Relaxed structures: amorphous Hf51Al49 oxynitride with 14% N

A learned potential made each cell by melting and quenching, and DFT then relaxed it at 0 K.

A cell of the glass, with its volume free (Al19Hf20N9O55), relaxed in r2SCAN+rVV10:
103
Lattice="10.6605 0 0 0 10.6605 0 0 0 10.6605" pbc="T T T"
O 6.607 5.095 0.081
Hf 3.451 1.593 0.257
O 5.852 7.719 0.289
O 3.948 10.312 0.276
Hf 7.912 3.682 0.356
Hf 0.399 2.139 0.454
O 0.128 6.205 0.556
Hf 1.96 9.547 0.619
Al 10.048 7.875 0.687
Hf 8.189 0.348 0.768
O 10.064 3.943 0.771
O 3.38 8.069 0.809
O 2.139 2.982 1.031
Al 5.573 6.082 1.028
O 10.002 9.74 0.967
Hf 2.229 6.466 1.095
Al 4.908 9.045 1.093
O 3.953 5.395 1.283
O 6.548 9.952 1.281
N 7.329 2.076 1.647
O 0.93 8.028 1.936
O 8.968 7.172 2.071
O 10.427 1.428 2.233
N 4.013 1.708 2.312
O 8.203 4.462 2.293
O 1.513 5.035 2.357
Hf 10.122 5.37 2.449
Hf 3.237 3.842 2.565
Al 10.493 10.353 2.613
Al 5.792 2.156 2.689
O 6.166 6.419 2.707
O 1.801 10.255 2.677
O 5.341 3.869 2.808
O 8.489 10.637 2.832
N 4.821 9.209 2.975
Al 6.56 9.948 3.108
Hf 8.795 2.384 3.283
O 2.93 6.95 3.302
Al 7.702 7.215 3.303
Al 6.77 4.745 3.43
Hf 3.602 0.12 3.61
O 10.231 3.746 3.82
O 6.066 0.843 3.967
Al 4.335 7.739 4.004
Hf 1.39 8.102 4.023
O 0.008 6.543 4.107
O 10.417 9.518 4.18
N 7.426 8.755 4.252
O 2.458 3.51 4.433
N 7.348 3.29 4.503
O 7.862 5.86 4.454
Al 8.763 10.036 4.644
O 8.88 1.17 4.914
O 3.105 8.915 4.945
O 3.598 1.028 5.396
O 4.896 4.21 5.437
Hf 0.637 3.98 5.566
N 5.054 7.19 5.677
Hf 7.059 1.721 5.801
Al 8.146 4.519 5.79
Al 10.1 6.849 5.787
Hf 3.495 3.023 6.136
O 1.001 7.685 6.056
O 0.795 2.235 6.346
Hf 6.75 8.358 6.258
N 9.787 5.139 6.403
Al 5.397 5.523 6.448
O 7.712 10.322 6.388
Al 3.83 8.394 6.599
N 8.929 7.969 6.731
O 5.18 9.662 6.741
O 8.047 3.034 6.918
O 2.226 4.502 6.946
O 7.097 5.524 6.917
Al 3.991 0.352 7.06
O 5.366 1.942 7.129
O 2.826 9.639 7.54
O 2.975 1.656 7.802
O 3.151 7.121 7.759
O 0.269 9.861 7.9
Hf 8.931 9.873 7.946
O 9.473 1.142 7.976
O 4.702 4.668 7.962
Hf 1.336 8.149 8.036
Hf 1.005 1.188 8.095
Hf 8.576 6.392 8.129
Al 3.086 5.408 8.228
O 6.855 7.763 8.276
O 0.047 6.511 8.427
Al 8.684 2.645 8.535
Al 5.515 3.1 8.586
O 0.571 2.952 9.122
O 8.953 4.46 9.112
O 7.058 2.736 9.288
Hf 0.27 4.916 9.64
O 7.765 9.981 9.629
O 2.257 5.448 9.777
O 4.502 2.783 9.917
Al 7.154 8.29 9.922
O 8.786 7.577 9.981
O 1.034 8.301 10.058
N 1.567 0.684 10.236
O 9.113 1.847 10.333

A cell of the glass, with its volume free (Al19Hf20N9O55), relaxed in r2SCAN+rVV10:
103
Lattice="10.6521 0 0 0 10.6521 0 0 0 10.6521" pbc="T T T"
N 1.204 4.855 0.003
O 5.647 6.881 0.107
O 7.803 2.489 0.43
O 0.756 7.72 0.374
Hf 9.44 1.156 0.523
O 4.169 3.513 0.456
O 0.553 0.027 0.649
O 6.809 4.785 0.828
Hf 7.091 8.266 0.76
O 3.154 6.481 0.999
O 8.01 10.042 1.131
Hf 4.886 5.34 1.437
O 10.153 2.855 1.646
N 2.6 9.269 1.748
Al 7.261 3.466 1.948
O 10.451 5.993 1.896
Hf 1.177 3.935 1.978
O 5.067 0.748 2.105
Hf 4.006 2.424 2.152
Hf 1.581 7.48 2.213
N 2.015 2.023 2.376
O 7.612 7.087 2.538
O 6.07 8.956 2.511
Hf 1.072 0.084 2.638
O 9.536 0.661 2.62
O 5.62 3.675 2.72
O 3.155 4.459 2.711
Al 8.956 5.991 2.865
O 7.42 1.958 3.016
Hf 4.137 9.879 2.998
Hf 7.517 10.578 2.99
O 8.437 4.313 3.084
O 0.259 8.847 3.073
O 5.099 6.187 3.252
Hf 9.514 2.516 3.678
Al 6.156 7.53 3.681
O 2.709 0.123 4.07
N 0.564 3.753 4.087
O 1.959 6.792 4.132
O 4.106 2.528 4.242
O 9.712 6.737 4.326
O 4.51 8.426 4.362
O 0.343 1.064 4.49
Al 9.887 8.512 4.485
O 8.364 9.453 4.482
O 6.168 0.066 4.635
Hf 4.291 4.743 4.579
Hf 2.115 2.223 4.735
Hf 6.15 2.33 4.851
Al 3.189 7.603 5.153
O 8.232 2.209 5.313
Hf 0.385 5.422 5.29
O 6.849 7.415 5.383
N 6.094 4.294 5.46
O 2.694 3.922 5.831
O 4.007 6.223 5.933
Al 0.541 0.105 6
N 0.131 8.989 5.966
O 9.308 4.975 6.125
Hf 6.824 9.468 6.104
Hf 7.438 5.58 6.242
O 5.156 1.767 6.454
N 1.99 1.13 6.696
O 2.75 8.303 6.698
O 1.477 6.075 6.855
Al 8.465 1.76 6.971
N 10.013 0.885 7.173
O 5.143 9.791 7.245
O 7.392 0.358 7.327
Al 3.32 6.776 7.549
Hf 0.844 7.962 7.537
Hf 3.891 0.873 7.578
Al 2.47 4.074 7.586
O 8.394 8.702 7.716
O 0.793 3.609 7.894
Al 0.687 1.811 7.984
O 8.04 2.949 8.112
Al 9.407 10.133 8.191
N 7.39 5.983 8.269
O 4.839 7.359 8.284
O 3.278 2.687 8.454
O 3.215 5.312 8.619
O 10.303 6.811 8.729
Al 8.61 7.243 8.716
Al 4.771 9.019 8.803
O 0.371 9.557 8.81
Al 6.831 0.354 9.107
O 5.612 4.393 9.131
Al 5.777 6.159 9.106
O 2.339 7.582 9.1
O 5.458 1.458 9.23
O 3.389 10.069 9.234
O 8.559 0.295 9.528
Al 4.639 3.008 9.501
Al 0.179 3.844 9.578
Hf 7.617 4.032 9.643
O 0.067 2.069 9.695
O 6.214 9.418 9.769
O 9.397 4.775 10.039
Al 2.412 6.059 10.088
Hf 1.766 9.357 10.326
O 8.64 7.375 10.527
Al 10.286 6.302 10.643

A cell of the glass, with its volume free (Al19Hf20N9O55), relaxed in r2SCAN+rVV10:
103
Lattice="10.646 0 0 0 10.646 0 0 0 10.646" pbc="T T T"
O 2.106 8.075 0.017
Hf 0.178 9.544 0.016
Al 7.132 9.46 0.082
O 9.497 3.525 0.239
Hf 0.626 4.825 0.399
Al 3.426 0.113 0.531
O 1.689 0.222 0.546
O 9.787 0.679 0.48
O 4.167 4.085 0.663
O 4.608 1.387 0.782
O 4.214 6.627 0.77
O 1.53 3.138 0.911
N 7.036 4.814 0.89
N 7.211 2.127 0.984
Al 9.419 6.954 1.363
O 3.956 9.329 1.412
Hf 5.966 6.384 1.683
Al 1.799 7.498 1.725
N 0.048 8.293 1.737
O 6.854 10.105 1.682
Hf 0.657 1.535 1.786
N 1.733 5.664 1.92
O 7.797 7.459 1.882
Hf 8.384 3.542 1.97
O 9.815 5.381 2.226
Hf 5.936 1.228 2.388
Hf 3.09 3.924 2.416
O 2.372 2.128 2.872
O 10.029 2.599 3.053
O 4.792 2.836 3.112
O 5.573 7.99 3.063
Al 4.037 9.017 3.135
O 5.02 5.393 3.248
O 2.489 8.196 3.232
O 1.099 0.123 3.259
Hf 7.476 8.98 3.292
Al 0.646 5.515 3.494
O 4.06 0.096 3.576
O 7.327 2.515 3.575
O 9.03 10.44 3.568
Hf 0.055 9.065 3.762
O 6.484 0.149 4.106
Al 2.482 0.94 4.161
O 2.095 4.482 4.24
Hf 6.016 3.855 4.377
O 0.685 7.059 4.357
O 8.991 8.11 4.368
N 7.235 5.488 4.683
Al 10.444 2.91 4.782
O 10.343 4.678 4.793
Hf 5.525 6.825 4.943
Hf 8.183 0.974 5.038
O 4.163 8.626 5.045
O 1.192 1.974 5.277
O 6.742 8.603 5.284
Hf 2.308 7.687 5.447
O 3.695 6.092 5.474
O 1.006 9.374 5.579
Hf 5.117 10.366 5.631
O 3.443 0.914 5.811
N 8.92 2.738 5.864
Al 2.504 4.856 5.935
Hf 8.824 5.217 5.927
Al 8.385 8.488 6.044
O 5.507 3.441 6.187
O 8.971 10.198 6.305
O 6.769 0.767 6.574
Al 2.18 1.793 6.732
O 5.889 6.552 6.846
O 9.166 7.034 6.768
O 1.626 6.118 6.88
O 2.884 3.449 6.994
O 2.544 8.55 7.314
Al 1.166 9.745 7.343
O 5.181 9.598 7.519
Al 4.587 3.363 7.641
Al 8.579 2.767 7.683
O 1.486 0.708 7.843
O 7.692 8.796 7.823
Al 7.879 10.625 7.837
O 9.027 4.485 7.862
Hf 5.856 7.747 8.302
O 9.024 1.267 8.492
Hf 1.888 7.201 8.649
O 4.747 1.909 8.666
N 0.303 8.706 8.682
Al 5.187 0.189 8.833
Hf 9.162 7.61 8.791
O 4.897 4.479 8.969
O 7.368 6.523 9.048
O 3.971 7.108 9.042
O 7.351 3.054 9.089
N 6.92 0.176 9.507
O 2.077 5.366 9.687
O 3.936 9.96 9.704
Hf 8.182 4.876 9.783
Al 3.84 5.41 10.084
Al 8.284 1.41 10.206
N 9.82 6.234 10.244
Hf 5.614 2.929 10.397
O 5.928 8.191 10.439
O 8.799 8.886 10.373
Al 4.048 8.287 10.583

A cell of the glass, with its volume free (Al18Hf19N8O53), relaxed in r2SCAN+rVV10:
98
Lattice="10.4471 0 0 0 10.4471 0 0 0 10.4471" pbc="T T T"
O 4.338 4.18 0.007
Al 8.833 0.345 0.08
O 10.444 9.814 0.077
O 9.332 4.967 0.364
O 5.328 9.543 0.357
O 4.579 1.813 0.53
N 6.784 4.376 0.733
Hf 0.888 4.873 0.653
O 9.043 2.102 0.957
O 2.147 3.252 1.044
Al 2.588 7.498 0.999
Al 6.862 8.759 0.961
O 9.317 7.554 1.067
Al 4.309 0.254 1.31
Al 5.373 3.256 1.387
Hf 7.868 6.042 1.379
O 2.469 0.501 1.519
N 8.099 10.048 1.656
O 2.306 5.846 1.814
O 1.141 8.235 2.188
O 3.658 8.214 2.253
O 0.343 4.06 2.434
O 6.456 2.231 2.622
Hf 9.712 8.968 2.565
Hf 8.36 1.452 2.702
N 6.762 7.662 2.658
O 4.499 4.056 2.757
O 5.077 0.02 2.86
O 10.42 0.382 2.994
Hf 2.37 4.172 3.051
Al 1.726 0.768 3.167
O 8.577 5.496 3.315
Al 2.278 8.23 3.535
Hf 5.07 8.55 3.706
O 2.287 2.294 3.91
Al 9.887 4.375 3.971
Al 5.783 1.108 4.081
O 9.253 2.667 4.102
O 2.433 9.891 4.095
Al 5.07 4.147 4.414
O 1.055 5.133 4.417
Hf 7.648 6.949 4.426
O 9.187 8.283 4.389
O 7.502 0.811 4.566
N 3.551 7.427 4.742
O 4.989 2.436 4.987
O 1.205 7.862 5.113
O 6.33 5.175 5.164
N 3.486 4.74 5.287
Al 2.096 6.208 5.328
O 5 10.131 5.261
O 6.073 7.761 5.367
Al 8.531 1.934 5.544
O 9.428 4.407 5.814
Hf 3.119 2.612 5.924
Hf 2.723 9.295 6.147
O 2.312 0.823 6.203
O 7.235 2.883 6.31
Hf 4.721 6.459 6.305
O 8.48 6.707 6.431
Hf 10.064 8.119 6.439
O 9.555 1.203 6.815
O 1.265 2.806 6.853
Hf 7.689 4.754 6.86
O 8.468 9.257 6.936
Al 5.511 10.037 6.912
O 1.193 6.13 6.96
O 0.883 9.554 7.183
Al 0.918 0.997 7.331
Hf 0.317 4.386 7.409
N 3.386 7.669 7.419
O 6.568 0.807 7.535
Al 5.955 2.45 7.542
O 4.19 2.529 7.704
O 6.458 6.151 7.781
O 3.945 10.137 7.762
Al 8.273 0.292 7.91
O 5.966 8.678 7.886
O 4.179 5.231 7.995
Hf 7.689 7.776 8.345
O 9.032 4.364 8.368
O 9.76 7.558 8.525
O 6.589 3.716 8.606
Hf 2.568 6.208 8.621
O 1.64 1.22 9.114
N 1.582 4.367 9.139
O 8.55 1.523 9.17
Hf 4.347 8.731 9.156
O 8.051 9.57 9.417
Hf 5.601 5.462 9.62
Hf 3.018 2.88 9.718
Hf 8.24 3.411 10.028
O 3.921 6.876 10.106
Al 10.303 8.017 10.118
O 1.26 6.906 10.229
O 2.631 9.075 10.209
N 6.863 7.148 10.268
Al 1.629 0.04 10.443

A cell of the glass, with its volume free (Al19Hf20N9O55), relaxed in r2SCAN+rVV10:
103
Lattice="10.4964 0 0 0 10.4964 0 0 0 10.4964" pbc="T T T"
N 7.744 5.854 0.001
Al 8.917 1.517 0.113
N 2.807 9.357 0.164
Hf 1.415 5.015 0.418
O 3.548 1.858 0.531
O 1.052 3.077 0.474
O 5.587 0.457 0.582
N 7.708 2.788 0.65
Hf 5.477 2.53 1.003
O 2.764 6.407 1.11
O 10.153 1.128 1.313
O 10.438 6.378 1.343
Hf 6.948 9.541 1.311
Hf 1.593 8.123 1.479
Al 6.849 6.241 1.633
Hf 3.806 0.014 1.698
O 7.704 7.748 2.068
O 5.212 6.614 2.224
O 4.737 3.951 2.329
Al 3.819 5.459 2.302
Hf 0.992 2.508 2.436
Al 8 3.305 2.352
O 2.01 4.389 2.469
Al 9.967 0.025 2.643
O 2.082 0.821 2.579
O 7.581 5.021 2.69
O 8.287 10.186 2.664
N 2.969 8.856 2.824
O 0.337 9.028 2.846
O 6.674 2.307 2.855
N 5.612 9.432 2.856
N 9.688 3.506 3
Hf 9.553 5.613 3.043
O 4.473 1.369 3.236
Hf 4.448 7.917 3.855
O 0.023 1.025 3.99
O 3.438 5.946 3.985
O 0.692 6.179 4.087
Hf 7.769 8.72 4.078
Hf 5.389 3.077 4.194
Al 5.35 0.184 4.28
Al 1.955 4.913 4.337
Hf 2.019 10.115 4.291
O 8.819 6.929 4.362
O 1.222 3.254 4.654
Hf 9.777 2.683 5.04
O 6.259 7.848 5.023
O 7.005 10.478 4.99
O 7.611 2.936 5.141
Al 10.4 7.541 5.091
O 3.527 3.62 5.159
O 5.769 4.892 5.178
N 4.023 9.682 5.179
O 1.462 8.468 5.286
O 9.286 9.014 5.457
O 5.259 1.593 5.705
O 9.455 4.662 5.651
O 2.228 0.947 5.911
Al 4.083 5.209 5.879
O 4.1 7.024 6.126
Al 2.316 2.714 6.214
Hf 7.478 4.759 6.298
O 2.072 5.381 6.254
Hf 7.234 1.25 6.54
O 9.276 1.45 6.579
Al 5.634 7.752 6.639
Hf 3.9 0.216 6.943
Hf 2.159 7.432 6.915
N 0.078 7.105 6.974
O 0.775 3.027 7.196
Hf 0.066 5.069 7.418
O 6.763 6.667 7.439
O 6.826 3.207 7.508
O 4.544 4.597 7.484
Hf 9.279 8.81 7.494
O 7.6 9.97 7.609
O 3.429 2.232 7.755
O 5.059 9.016 7.76
Al 10.466 1.535 8.035
O 8.652 4.892 7.98
O 2.575 9.256 7.995
Al 5.098 2.909 8.09
O 5.692 1.037 8.185
O 10.485 10.154 8.151
O 2.947 6.706 8.682
O 9.276 2.314 9.098
Al 4.207 5.17 9.109
O 8.573 7.81 9.083
Al 6.627 10.253 9.086
O 1.424 1.142 9.189
Al 6.926 7.017 9.265
O 0.174 5.607 9.422
Hf 4.044 8.238 9.419
Al 1.375 9.805 9.358
Hf 7.586 3.967 9.528
O 2.772 4.229 9.635
O 5.181 6.529 9.672
Al 2.423 2.438 9.821
N 5.481 3.707 9.765
O 6.198 8.685 9.962
Al 9.6 6.886 10.216
O 0.421 8.397 10.239
O 7.981 0.068 10.254
